Relaxed structures from a DFT study of a neutral Zn atom on In's site in clean InP(001)-2×4 with mixed dimers

They can include metastable forms and reference structures, such as a clean host or a free molecule. Learned potentials proposed many of the starting structures, and made any amorphous part.

A slab (H24In81P82Zn, net moment 1 μB), relaxed in r2SCAN+rVV10 with the first 56 atoms held:
188
Lattice="16.6476 0 0 0 16.6476 0 0 0 27.5" pbc="T T F"
H 0.994 0 6
H 3.168 0 6
H 7.33 0 6
H 9.317 0 6
H 11.492 0 6
H 15.654 0 6
H 3.168 4.162 6
H 5.155 4.162 6
H 7.33 4.162 6
H 11.492 4.162 6
H 13.479 4.162 6
H 15.654 4.162 6
H 0.994 8.324 6
H 3.168 8.324 6
H 7.33 8.324 6
H 9.317 8.324 6
H 11.492 8.324 6
H 15.654 8.324 6
H 3.168 12.486 6
H 5.155 12.486 6
H 7.33 12.486 6
H 11.492 12.486 6
H 13.479 12.486 6
H 15.654 12.486 6
P 2.081 0 6.929
P 6.243 0 6.929
P 10.405 0 6.929
P 14.567 0 6.929
P 2.081 4.162 6.929
P 6.243 4.162 6.929
P 10.405 4.162 6.929
P 14.567 4.162 6.929
P 2.081 8.324 6.929
P 6.243 8.324 6.929
P 10.405 8.324 6.929
P 14.567 8.324 6.929
P 2.081 12.486 6.929
P 6.243 12.486 6.929
P 10.405 12.486 6.929
P 14.567 12.486 6.929
In 2.081 2.081 8.4
In 6.243 2.081 8.4
In 10.405 2.081 8.4
In 14.567 2.081 8.4
In 2.081 6.243 8.4
In 6.243 6.243 8.4
In 10.405 6.243 8.4
In 14.567 6.243 8.4
In 2.081 10.405 8.4
In 6.243 10.405 8.4
In 10.405 10.405 8.4
In 14.567 10.405 8.4
In 2.081 14.567 8.4
In 6.243 14.567 8.4
In 10.405 14.567 8.4
In 14.567 14.567 8.4
P 12.515 2.048 9.875
P 0.023 2.122 9.875
P 4.172 2.06 9.879
P 8.345 2.113 9.868
P 0.019 6.217 9.867
P 8.345 6.215 9.865
P 4.176 6.279 9.875
P 12.512 6.28 9.875
P 0.022 10.412 9.875
P 4.172 10.354 9.879
P 8.344 10.433 9.868
P 12.515 10.369 9.875
P 0.02 14.536 9.868
P 8.344 14.536 9.866
P 4.175 14.601 9.875
P 12.513 14.602 9.875
In 0.052 0.004 11.303
In 8.364 0 11.302
In 4.128 4.175 11.338
In 12.571 4.165 11.309
In 0.096 8.307 11.348
In 8.356 8.321 11.31
In 4.17 12.476 11.299
In 12.564 12.484 11.306
In 4.219 0.008 11.381
In 12.614 0.002 11.385
In 0.143 4.178 11.384
In 8.407 4.168 11.367
In 4.176 8.311 11.42
In 12.619 8.324 11.39
In 0.101 12.474 11.352
In 8.415 12.485 11.364
P 6.269 4.166 12.75
P 2.105 0.006 12.829
P 6.312 0.004 12.813
P 10.471 0.002 12.766
P 10.506 4.159 12.793
P 14.662 4.177 12.795
P 6.303 8.324 12.816
P 10.469 8.333 12.768
P 6.275 12.482 12.752
P 10.507 12.486 12.798
P 14.654 12.486 12.801
P 2.136 4.293 12.921
P 2.108 8.192 12.909
P 14.687 8.311 12.869
P 2.137 12.469 12.852
P 14.684 16.641 12.866
In 6.3 2.11 14.24
In 10.469 2.076 14.241
In 10.499 6.251 14.228
In 6.299 10.423 14.246
In 10.467 10.404 14.248
In 6.281 14.546 14.232
In 10.496 14.575 14.237
In 2.091 2.142 14.252
In 14.7 2.115 14.283
Zn 2.099 6.24 14.309
In 6.222 6.223 14.251
In 14.75 6.216 14.337
In 2.096 10.339 14.266
In 14.694 10.419 14.295
In 14.695 14.538 14.315
In 2.088 14.562 14.308
P 4.086 6.215 15.639
P 8.375 6.227 15.623
P 8.389 14.553 15.65
P 4.198 2.1 15.686
P 8.387 2.102 15.698
P 12.576 2.095 15.684
P 12.589 6.219 15.713
P 4.205 10.413 15.708
P 12.569 10.424 15.704
P 8.386 10.464 15.707
P 4.202 14.543 15.719
P 12.577 14.546 15.722
P 0.195 6.227 15.811
P 0.075 2.098 15.854
P 0.075 10.407 15.862
P 0.069 14.551 15.904
In 8.384 8.312 17.048
In 4.187 0.017 17.112
In 12.605 0.016 17.122
In 4.209 4.179 17.145
In 8.39 4.202 17.139
In 4.173 8.281 17.079
In 12.607 8.327 17.117
In 8.386 16.628 17.102
In 12.544 4.14 17.183
In 4.231 12.467 17.198
In 8.392 12.545 17.197
In 12.535 12.473 17.206
In 0.077 4.189 17.347
In 0.071 8.288 17.311
In 0.066 0.028 17.358
In 0.072 12.454 17.401
P 6.316 8.295 18.512
P 10.457 8.301 18.514
P 6.293 16.579 18.53
P 10.488 16.581 18.525
P 6.344 4.165 18.634
P 10.42 4.168 18.657
P 6.336 12.561 18.686
P 10.439 12.566 18.7
P 2.206 0.061 18.829
P 14.581 0.062 18.839
P 2.199 8.389 18.824
P 14.591 8.392 18.831
P 2.207 4.083 18.862
P 14.575 4.083 18.85
P 2.214 12.428 18.881
P 14.565 12.428 18.872
In 3.175 6.247 19.771
In 13.603 6.246 19.764
In 3.236 14.586 19.811
In 13.547 14.583 19.814
In 6.465 2.002 20.019
In 10.296 1.997 20.022
In 3.471 2.059 19.98
In 13.309 2.056 19.994
In 3.46 10.385 19.972
In 6.444 10.386 20.012
In 10.313 10.387 20.016
In 13.318 10.395 19.989
In 6.011 6.246 20.093
In 10.767 6.256 20.114
In 6.044 14.616 20.286
In 10.736 14.628 20.295
In 8.392 7.557 21.167
In 8.384 15.78 21.336
P 8.382 1.672 21.685
P 8.378 10.046 21.665
